Relaxed structures: P-3m1 La2O3(01-11) on R-3m GaGeTe(0001)

2 cells of La2O3(01-11) on 4 of GaGeTe(0001), with [2-1-10] along [1-210]; the film is strained by +3.3% and +0.8% in the plane and −2.5% along its normal. The learned potential PET-MAD placed the film on the substrate, for up to three pairs of terminations. DFT then relaxed up to 6 Å on each side of the interface, with the rest of the substrate held and the rest of the film rigid, and the same atoms of each slab alone.

The interface (16 Ga, 16 Ge, 28 La, 42 O and 16 Te atoms), relaxed in r2SCAN+rVV10:
118
Lattice="4.0539 0 0 0 14.043 0 0 0 56" pbc="T T F"
Te 0.008 0.002 7.27
Te 2.035 3.513 7.27
Te 0.008 7.024 7.27
Te 2.035 10.535 7.27
Ga 2.033 1.173 8.527
Ga 0.006 4.684 8.527
Ga 2.033 8.194 8.527
Ga 0.006 11.705 8.527
Ge 2.028 1.17 10.95
Ge 0.001 4.681 10.95
Ge 2.028 8.192 10.95
Ge 0.001 11.702 10.95
Ge 0 2.341 11.762
Ge 2.027 5.851 11.762
Ge 0 9.362 11.762
Ge 2.027 12.873 11.762
Ga 0 2.341 14.186
Ga 2.027 5.851 14.186
Ga 0 9.362 14.186
Ga 2.027 12.873 14.186
Te 0 0 15.446
Te 2.027 3.511 15.446
Te 0 7.021 15.446
Te 2.027 10.532 15.446
Te 0 2.341 19.012
Te 2.027 5.851 19.012
Te 0 9.362 19.012
Te 2.027 12.873 19.012
Ga 0 0 20.272
Ga 2.027 3.511 20.272
Ga 0 7.021 20.272
Ga 2.027 10.532 20.272
Ge 0 0 22.696
Ge 2.027 3.511 22.696
Ge 0 7.021 22.696
Ge 2.027 10.532 22.696
Ge 2.031 1.172 23.476
Ge 4.052 4.685 23.512
Ge 2.023 8.194 23.476
Ge 0.002 11.707 23.513
Ga 2.026 1.139 25.89
Ga 2.025 8.161 25.89
Ga 4.039 4.714 25.952
Ga 0.013 11.734 25.953
Te 0.01 2.328 27.134
Te 4.041 9.349 27.136
Te 2.013 5.88 27.231
Te 2.039 12.9 27.232
O 3.137 4.349 29.873
O 0.863 11.372 29.872
La 1.149 3.283 30.419
La 2.851 10.305 30.417
O 2.725 1.208 30.853
O 1.272 8.229 30.852
La 3.095 6.446 30.991
La 0.904 13.467 30.991
O 1.109 5.36 31.594
O 2.89 12.381 31.594
O 0.924 2.724 32.672
O 3.074 9.745 32.67
La 2.961 1.589 33.248
La 1.037 8.61 33.247
O 3.095 6.699 33.486
O 0.904 13.72 33.487
La 0.96 4.803 33.874
La 3.039 11.824 33.874
O 2.984 3.727 34.484
O 1.014 10.748 34.484
O 3.012 1.001 35.571
O 0.985 8.023 35.571
La 3.014 6.904 36.16
La 0.987 13.925 36.16
O 0.984 5.002 36.459
O 3.011 12.024 36.459
La 3.015 3.101 36.759
La 0.988 10.123 36.759
O 0.988 1.984 37.353
O 3.015 9.006 37.353
O 3.012 6.35 38.462
O 0.985 13.372 38.462
La 0.987 5.231 39.051
La 3.014 12.252 39.051
O 3.011 3.33 39.35
O 0.984 10.351 39.35
La 0.988 1.429 39.65
La 3.015 8.45 39.65
O 3.015 0.312 40.244
O 0.988 7.333 40.244
O 0.985 4.678 41.354
O 3.012 11.699 41.354
La 3.014 3.558 41.943
La 0.987 10.58 41.943
O 0.984 1.657 42.241
O 3.011 8.679 42.241
La 0.988 6.778 42.541
La 3.015 13.799 42.541
O 3.015 5.661 43.135
O 0.988 12.682 43.135
O 3.011 2.978 44.224
O 0.984 9.999 44.224
La 0.984 1.898 44.797
La 3.011 8.92 44.797
O 3.006 0.019 45.192
O 0.98 7.04 45.192
La 3.012 5.101 45.455
La 0.985 12.123 45.455
O 0.986 3.982 46.028
O 3.013 11.003 46.028
O 0.981 1.394 47.082
O 3.008 8.415 47.082
La 3.007 0.284 47.651
La 0.98 7.306 47.651
O 3.012 5.543 47.821
O 0.985 12.564 47.821
La 0.981 3.421 48.284
La 3.008 10.443 48.284
O 3.009 2.355 48.787
O 0.982 9.377 48.787

The strained slab of P-3m1 La2O3(01-11) alone (28 La and 42 O atoms), relaxed in r2SCAN+rVV10:
70
Lattice="4.0539 0 0 0 14.043 0 0 0 32" pbc="T T F"
O 3.095 4.426 6.527
O 0.894 11.449 6.528
La 1.112 3.366 7.062
La 2.878 10.388 7.062
O 2.721 1.273 7.494
O 1.274 8.295 7.493
La 3.069 6.505 7.658
La 0.921 13.527 7.658
O 1.077 5.422 8.251
O 2.913 12.444 8.251
O 0.917 2.796 9.316
O 3.075 9.818 9.316
La 2.952 1.669 9.894
La 1.04 8.691 9.894
O 3.067 6.769 10.145
O 0.923 13.791 10.145
La 0.954 4.88 10.532
La 3.038 11.901 10.532
O 2.976 3.806 11.129
O 1.016 10.827 11.129
O 3.008 1.102 12.221
O 0.982 8.123 12.221
La 3.01 7.004 12.81
La 0.983 14.026 12.81
O 0.981 5.103 13.109
O 3.008 12.124 13.109
La 3.012 3.202 13.409
La 0.985 10.223 13.409
O 0.985 2.085 14.003
O 3.011 9.107 14.003
O 3.008 6.451 15.113
O 0.982 13.472 15.113
La 0.983 5.332 15.702
La 3.01 12.353 15.702
O 3.008 3.431 16
O 0.981 10.452 16
La 0.985 1.529 16.3
La 3.012 8.551 16.3
O 3.011 0.412 16.894
O 0.985 7.434 16.894
O 0.982 4.778 18.004
O 3.008 11.8 18.004
La 3.01 3.659 18.593
La 0.983 10.681 18.593
O 0.981 1.758 18.891
O 3.008 8.779 18.891
La 0.985 6.878 19.192
La 3.012 13.9 19.192
O 3.011 5.761 19.785
O 0.985 12.783 19.785
O 3.008 3.079 20.874
O 0.981 10.1 20.874
La 0.981 1.999 21.448
La 3.008 9.02 21.448
O 3.003 0.119 21.842
O 0.976 7.141 21.842
La 3.009 5.202 22.105
La 0.982 12.224 22.105
O 0.983 4.082 22.679
O 3.01 11.104 22.679
O 0.978 1.494 23.733
O 3.005 8.516 23.733
La 3.004 0.385 24.301
La 0.977 7.407 24.301
O 3.009 5.643 24.471
O 0.982 12.665 24.471
La 0.978 3.522 24.934
La 3.005 10.544 24.934
O 3.006 2.456 25.437
O 0.979 9.477 25.437
